Relaxed structures from a DFT study of an O vacancy near the interface of amorphous Al2O3 on amorphous InGaZnO4

They can include metastable forms and reference structures, such as a clean host or a free molecule. Learned potentials proposed many of the starting structures, and made any amorphous part.

A periodic cell (Al104Ga40In40O315Zn40), relaxed in HSE06:
539
Lattice="11 11 0 -11 11 0 0 0 25.6374" pbc="T T T"
O -3.421 9.459 0.219
O 7.581 9.463 0.218
O 0.27 9.899 0.219
O 0.266 20.906 0.228
Ga -2.698 3.748 0.302
Ga -2.689 14.75 0.302
In 2.586 3.952 0.485
In 2.588 14.945 0.483
O -5.304 7.187 0.63
O 5.704 7.191 0.643
Zn -4.083 11.223 0.654
Zn 6.917 11.226 0.655
Zn -7.457 11.548 0.666
Zn 3.555 11.544 0.677
In -1.59 9.069 1.044
In -1.59 20.071 1.048
O -2.024 5.322 1.079
In -7.423 7.515 1.058
In 3.582 7.516 1.064
O 1.392 7.701 1.113
Ga -5.31 16.306 1.067
O -2.014 16.324 1.075
Ga 5.687 16.305 1.064
O 1.393 18.709 1.111
In -0.049 6.126 1.152
O -5.162 14.222 1.17
O 5.842 14.22 1.167
In -0.041 17.13 1.152
O 3.838 5.396 1.282
O 3.835 16.394 1.277
O -1.917 2.679 1.61
Zn -0.008 2.881 1.615
O -7.66 9.81 1.577
O 3.343 9.802 1.58
O -7.946 13.211 1.633
O 3.063 13.211 1.638
O -1.913 13.681 1.609
Zn -0.003 13.878 1.612
O 0.389 0.952 1.723
O 0.392 11.947 1.717
Zn -9.537 9.642 1.82
Zn 1.464 9.639 1.815
O 0.918 4.47 2.183
O 0.92 15.466 2.184
O -5.186 11.285 2.321
O 5.807 11.286 2.317
O -1.343 7.527 2.517
O -2.194 10.559 2.473
O 8.806 10.56 2.48
O -1.344 18.529 2.517
Ga -5.183 13.106 2.565
Ga 5.813 13.106 2.564
O -4.623 5.565 2.853
Zn -2.561 5.796 2.933
O -4.619 16.565 2.854
Zn -2.559 16.796 2.927
O -6.707 7.7 3.064
O 4.294 7.697 3.072
Ga -0.629 11.284 3.076
Ga 10.37 11.286 3.084
Ga -8.153 13.02 3.432
Ga 2.848 13.02 3.436
Zn -2.145 2.855 3.518
O 0.411 9.717 3.483
In -6.729 9.877 3.458
In 4.271 9.875 3.462
Zn -2.14 13.855 3.518
O 0.41 20.718 3.485
O 1.069 6.711 3.704
O 1.068 17.711 3.698
O -3.829 13.048 3.811
O 7.168 13.045 3.81
Ga -0.251 7.969 3.945
O -6.396 13.661 3.875
O 4.605 13.662 3.879
Ga -0.252 18.969 3.947
Ga 1.354 4.869 3.965
Zn -6.003 15.672 3.974
Zn 4.999 15.672 3.979
Ga 1.355 15.868 3.964
In -3.62 10.906 4.124
In 7.382 10.906 4.129
O -8.095 11.345 4.121
O 2.904 11.343 4.118
O -1.699 4.546 4.263
Zn 2.886 7.111 4.268
In -4.988 7.328 4.28
In 6.013 7.328 4.287
O -1.699 15.551 4.259
Zn 2.885 18.112 4.259
O 1.643 3.003 4.364
O -4.973 9.384 4.4
O 6.028 9.385 4.401
O 1.647 14.003 4.37
O -0.883 1.451 4.483
O -0.879 12.45 4.473
O 3.213 5.176 4.563
O 3.214 16.178 4.562
O -3.11 6.9 5.001
Zn -9.389 10.176 5.028
Zn 1.609 10.178 5.029
O -3.111 17.905 5.008
O -8.029 8.826 5.119
O 2.969 8.828 5.124
O -2.256 10.073 5.496
O 8.746 10.074 5.503
Ga -5.306 13.405 5.505
Ga 5.695 13.402 5.508
O -4.833 15.205 5.522
O 6.17 15.202 5.526
Zn 0.128 2.959 5.672
O -0.381 8.113 5.737
Zn 0.127 13.965 5.676
O -0.377 19.114 5.738
O 0.856 4.914 5.885
O -4.439 11.874 5.931
O 6.563 11.873 5.933
O 0.857 15.916 5.882
In -2.76 16.008 5.949
In -2.759 5.007 5.953
O -5.945 6.841 6.117
O 5.048 6.844 6.122
In 2.785 4.041 6.375
In 2.784 15.04 6.375
In -1.232 11.544 6.476
In 9.77 11.54 6.489
In -2.354 8.231 6.56
O -6.869 13.329 6.585
O 4.129 13.323 6.586
In -2.351 19.232 6.566
Zn 0.274 6.547 6.718
O -10.177 10.741 6.721
O 0.82 10.742 6.722
Zn 0.276 17.546 6.718
In -7.133 8.298 6.926
In 3.863 8.306 6.932
O -1.27 2.601 7.036
O -1.28 13.603 7.018
Zn -8.263 11.945 7.11
Zn 2.726 11.948 7.123
O 1.489 2.54 7.187
O 1.484 13.544 7.191
O -6.852 10.396 7.288
O 4.141 10.403 7.296
Zn -5.369 5.401 7.381
O -1.615 6.313 7.366
Zn -5.373 16.404 7.382
O -1.611 17.312 7.363
O 1.723 7.708 7.613
O 1.73 18.702 7.609
In -4.633 10.82 7.662
In 6.367 10.827 7.669
O -3.571 4.436 7.784
O -3.944 8.818 7.801
O 7.05 8.823 7.797
O -3.578 15.444 7.779
Ga 0.817 9.323 7.926
Ga 0.822 20.316 7.919
O 3.984 4.503 8.005
O 3.989 15.5 7.998
O -2.566 11.427 8.137
O 8.438 11.425 8.151
In -2.919 13.561 8.487
In 8.086 13.561 8.51
O 6.081 12.892 8.648
Ga -6.592 13.727 8.561
Ga 4.413 13.725 8.555
O -0.87 9.071 8.655
O -4.924 12.897 8.652
O -0.864 20.069 8.651
In 0.236 3.022 8.809
In 0.249 14.027 8.827
Zn -2.448 5.518 9.012
O -6.803 8.331 9.019
O 4.19 8.339 9.026
Zn -2.446 16.516 9.005
O -7.666 12.173 9.11
O 3.33 12.178 9.126
Ga -7.116 10.226 9.179
Ga 3.879 10.235 9.187
O -5.083 6.117 9.274
O 5.91 6.122 9.278
O -9.022 9.777 9.349
O 1.97 9.781 9.359
O -0.034 1.099 9.555
O -1.566 3.796 9.636
Zn 2.243 7.602 9.577
In -4.706 8.143 9.638
In 6.286 8.152 9.63
O -0.029 12.099 9.552
O -1.573 14.787 9.613
Zn 2.259 18.602 9.575
O -5.303 10.383 9.776
O 5.695 10.39 9.782
O 1.649 3.909 10.013
In -1.629 10.924 9.967
In 9.368 10.926 9.988
O 1.693 14.911 9.998
Zn -9.328 11.521 10.143
Ga -1.006 18.912 10.146
O -2.678 7.064 10.226
Ga -1.023 7.916 10.153
Zn 1.665 11.517 10.176
O -2.672 18.074 10.206
Ga 4.688 5.308 10.367
O 0.474 6.932 10.396
O -6.503 14.45 10.376
O 4.531 14.44 10.369
Ga 4.707 16.299 10.373
O 0.494 17.933 10.399
Zn -4.868 12.233 10.547
Zn 6.135 12.247 10.553
O -2.918 12.484 10.583
O 8.088 12.501 10.59
O 3.21 6.444 10.766
O 3.226 17.437 10.765
Ga 2.847 3.04 11.191
Ga 2.877 14.03 11.18
O -1.255 9.384 11.312
O -1.249 20.374 11.314
In 1.159 5.331 11.603
In 1.22 16.338 11.606
In -1.812 2.842 11.74
O -8.822 12.426 11.721
O 2.18 12.439 11.742
In -1.83 13.838 11.707
O -7.624 9.356 11.869
O 3.373 9.378 11.876
Zn -3.477 17.31 11.931
O -5.55 5.94 12.031
O 5.429 5.953 12.026
Zn -3.452 6.276 11.978
Ga -6.772 7.522 11.99
Ga 4.213 7.538 11.983
O -5.109 8.495 11.959
O 5.889 8.498 11.952
O -5.745 12.208 12.236
O 5.256 12.223 12.242
O -0.06 14.695 12.151
O -0.061 3.687 12.266
O -2.915 15.537 12.335
O -2.885 4.519 12.403
Zn -6.014 10.327 12.421
Zn 4.992 10.34 12.419
O 2.806 4.281 12.515
O 2.86 15.274 12.502
O -0.872 1.086 12.799
O -0.857 12.125 12.806
Ga 0.95 1.265 13.071
Ga -1.211 8.957 13.11
Ga 0.964 12.321 13.11
Ga -1.203 19.925 13.11
O -2.701 7.767 13.214
O -2.708 18.752 13.21
Ga -8.722 9.098 13.349
Zn 4.302 4.95 13.434
O 0.543 8.298 13.445
Ga 2.278 9.136 13.36
Zn 4.358 15.91 13.445
O 0.544 19.245 13.427
O 3.275 7.359 13.528
O 3.271 18.338 13.524
O 0.562 5.623 13.646
Ga -5.092 13.038 13.697
Ga 5.935 13.042 13.701
O 0.551 16.557 13.666
Ga -4.312 8.442 13.769
Ga 6.682 8.436 13.761
O -3.226 13.248 13.813
O 7.785 13.181 13.783
O -9.472 10.739 13.929
Al -0.13 14.964 13.924
O 1.54 10.787 13.953
O 5.877 14.844 14.033
O -5.183 14.852 13.972
Al -3.348 15.087 13.969
Al 0.06 3.995 14.052
Al -3.24 4.056 14.065
O -4.753 10.192 14.082
O 6.237 10.181 14.082
O 1.022 2.539 14.343
O 0.989 13.649 14.359
O 9.495 9.926 14.599
O -1.516 9.961 14.595
Al 0.639 6.985 14.659
Al 0.647 17.94 14.651
O -1.553 3.804 14.847
In -1.693 12.107 14.798
In 9.304 12.06 14.791
O -3.517 5.579 15.044
O -3.508 16.537 15.029
O -7.897 9.217 15.12
O 3.094 9.229 15.13
O -5.25 7.607 15.225
O 5.764 7.587 15.223
Al -7.348 7.499 15.337
Al 3.634 7.503 15.341
O 4.129 5.699 15.368
O 5.314 12.449 15.382
O -5.683 12.452 15.382
O 4.146 16.696 15.369
O -0.803 7.246 15.617
O -0.787 18.227 15.611
O 1.97 6.764 15.748
Al -9.052 10.431 15.671
Al 1.944 10.447 15.694
Al -4.806 10.935 15.681
Al 6.181 10.928 15.68
O 1.98 17.746 15.742
Al -5.152 5.68 15.83
Al -5.165 16.678 15.826
O 3.08 3.404 15.857
O 3.068 14.408 15.872
Al -1.175 8.986 16.045
Al -2.343 17.473 16.047
Al 1.412 2.521 16.093
O 0.674 4.264 16.117
Al 2.45 5.046 16.105
Al -2.363 6.496 16.076
Al 1.388 13.544 16.119
Al 2.491 16.057 16.14
Al -1.157 19.96 16.055
O -3.169 11.321 16.227
O 7.823 11.308 16.22
O -8.75 11.995 16.321
O 2.231 12.018 16.331
O 8.203 8.228 16.366
O -2.809 8.258 16.371
O 0.452 9.675 16.399
O -0.467 12.886 16.44
Al -6.403 13.754 16.431
Al 4.598 13.758 16.43
O 0.688 15.263 16.433
O 0.469 20.657 16.39
O -0.463 1.868 16.458
Al -1.164 3.571 16.665
O 5.533 9.737 16.795
O -5.461 9.756 16.801
Al -1.127 14.555 16.771
O -5.233 15.084 16.763
O 5.76 15.093 16.784
Al -4.487 8.218 16.934
Al 6.523 8.206 16.926
O -2.065 5.134 17.201
O 8.087 13.795 17.245
O -2.056 16.114 17.171
O -7.026 7.674 17.299
O 3.957 7.661 17.296
O -2.899 13.795 17.255
O -4.327 6.39 17.36
O -4.324 17.37 17.351
Al -3.704 4.305 17.626
Al -3.699 15.307 17.613
O -8.269 10.158 17.704
O 2.721 10.164 17.694
Al 4.187 9.307 17.845
Al -3.082 12.14 17.791
Al 7.905 12.141 17.776
O 2.524 5.211 17.872
Al -6.799 9.319 17.854
O -6.699 12.925 17.943
O 4.301 12.925 17.94
O 2.601 16.232 17.902
O 1.541 2.573 18.071
Al 0.972 9.578 18.109
O 1.533 13.54 18.138
Al 0.989 20.572 18.101
Al -8.364 12.047 18.157
Al 2.636 12.052 18.168
Al 2.734 6.874 18.344
Al 2.766 17.894 18.364
O -0.677 3.506 18.502
Al 1.139 15.325 18.523
Al -0.11 1.785 18.646
Al 1.149 4.301 18.636
O 1.377 7.943 18.574
O -0.805 9.083 18.598
O 6.491 11.522 18.645
O -0.714 14.476 18.583
O 1.386 18.938 18.577
O -0.799 20.08 18.581
O -4.264 8.489 18.718
O 6.735 8.476 18.707
O -4.502 11.531 18.658
O -10.128 11.201 18.838
O -1.658 11.803 18.774
O 9.331 11.801 18.751
Al -0.092 12.786 18.761
O 0.117 5.742 18.896
O 0.869 11.184 18.888
O 0.099 16.742 18.873
Al -3.793 6.778 19.146
Al -3.793 17.768 19.141
Al -1.541 5.041 19.214
O -3.535 4.733 19.332
O -2.057 6.823 19.33
Al -0.304 7.429 19.286
O -3.528 15.733 19.326
Al -1.54 16.036 19.254
O -2.06 17.819 19.338
Al -0.302 18.424 19.281
Al -5.877 12.498 19.483
Al 5.125 12.496 19.476
O -6.441 9.348 19.637
O 4.553 9.337 19.628
Al -1.507 10.294 19.678
Al 9.488 10.295 19.657
Al -4.613 9.963 19.799
Al 6.384 9.952 19.787
O 3.467 6.733 19.949
O -7.654 11.872 19.895
O 3.356 11.868 19.894
O 3.48 17.761 19.973
O 1.876 4.242 20.345
O 5.954 6.376 20.345
O 1.854 15.27 20.318
O 0.451 1.913 20.45
O -5.039 6.383 20.355
O -3.001 10.168 20.515
O 7.997 10.155 20.498
O 0.451 12.888 20.527
O -5.012 13.799 20.459
O 5.992 13.792 20.455
Al 4.852 7.754 20.737
Al -10.03 11.199 20.723
Al -6.137 7.764 20.753
O -8.946 9.753 20.847
Al 0.976 11.17 20.768
Al -4.845 15.616 20.79
Al 6.155 15.616 20.786
O -1.231 4.701 20.944
O 2.074 9.739 20.869
O -5.422 11.349 20.89
O 5.582 11.34 20.881
O 0.11 7.46 21.01
Al -7.25 10.448 20.956
Al 3.763 10.455 20.951
O -1.225 15.706 20.973
Al 2.948 16.47 21.042
O 0.112 18.459 21.007
Al 2.953 5.468 21.056
O -0.562 10.358 21.118
O -0.562 21.378 21.092
O 6.205 8.773 21.447
Al 1.301 2.999 21.474
O -4.787 8.78 21.459
Al 1.321 14.031 21.462
O 4.379 4.567 21.638
O 4.372 15.559 21.626
Al 0.06 5.769 21.81
Al 1.665 8.153 21.78
Al -4.399 12.66 21.818
Al 6.603 12.655 21.814
Al 0.077 16.772 21.826
Al 1.665 19.169 21.77
O 3.625 8.232 22.005
O -7.373 8.289 22.003
Al -3.403 9.618 22.141
Al 7.594 9.611 22.127
O 1.831 6.27 22.155
O 8.264 13.34 22.248
O 1.85 17.294 22.156
O -3.815 4.847 22.303
O -2.74 13.344 22.252
O -3.814 15.854 22.306
Al -2.13 4.193 22.39
Al -2.133 15.196 22.405
O -10.001 11.467 22.534
O 2.693 13.441 22.49
O -8.311 13.457 22.503
O 0.439 3.974 22.634
O 1.008 11.415 22.578
O 0.481 15 22.642
O -7.135 10.941 22.757
O 3.873 10.928 22.756
Al -0.395 10.216 22.899
Al -6.854 14.361 22.914
Al 4.145 14.353 22.903
Al -0.394 21.238 22.873
O -1.946 9.065 23.003
O 9.058 9.07 22.985
O -4.001 11.106 23.011
O 6.998 11.098 23
O -1.211 5.928 23.088
O -5.391 13.388 23.127
O 5.61 13.383 23.122
O -1.197 16.935 23.104
O 0.754 8.817 23.279
Al 2.476 11.846 23.314
Al -8.535 11.855 23.305
O 0.763 19.853 23.271
O 5.039 6.446 23.61
O -5.962 6.463 23.576
Al -6.849 7.927 23.626
Al 4.156 7.912 23.632
Al -4.424 5.757 23.704
Al -5.648 10.843 23.725
Al 5.358 10.834 23.725
Al -4.416 16.757 23.714
Al -1.715 7.449 23.763
Al -1.712 18.459 23.759
Al -2.303 12.714 23.865
Al 8.701 12.72 23.864
O -1.689 3.538 24.198
O -3.415 7.153 24.188
O -5.629 9.137 24.239
O 5.374 9.128 24.237
O -1.015 11.521 24.187
O 9.991 11.526 24.176
O -1.679 14.537 24.192
O -3.41 18.159 24.187
Al 0.097 3.923 24.324
Al 0.107 14.929 24.323
O -6.936 14.474 24.678
O 4.062 14.47 24.67
O 2.839 8.048 24.762
O 2.834 19.054 24.757
Al 1.047 8.377 25.011
O -8.861 11.531 24.961
O 2.153 11.537 24.974
Al -5.283 13.644 25.021
Al 5.717 13.643 25.014
Al 1.044 19.393 25.005
O -4.312 4.609 25.096
O -4.3 15.609 25.103
O 0.999 5.12 25.219
O -0.735 7.649 25.231
Al -4.44 8.215 25.181
Al 6.563 8.215 25.185
O -5.804 11.812 25.218
O 5.199 11.808 25.214
O -3.495 12.959 25.176
O 7.504 12.955 25.174
O 1.005 16.123 25.226
O -0.73 18.662 25.226
O 0.567 2.561 25.328
O 0.574 13.562 25.324
Al 0.432 0.736 25.491
Al 0.439 11.734 25.486
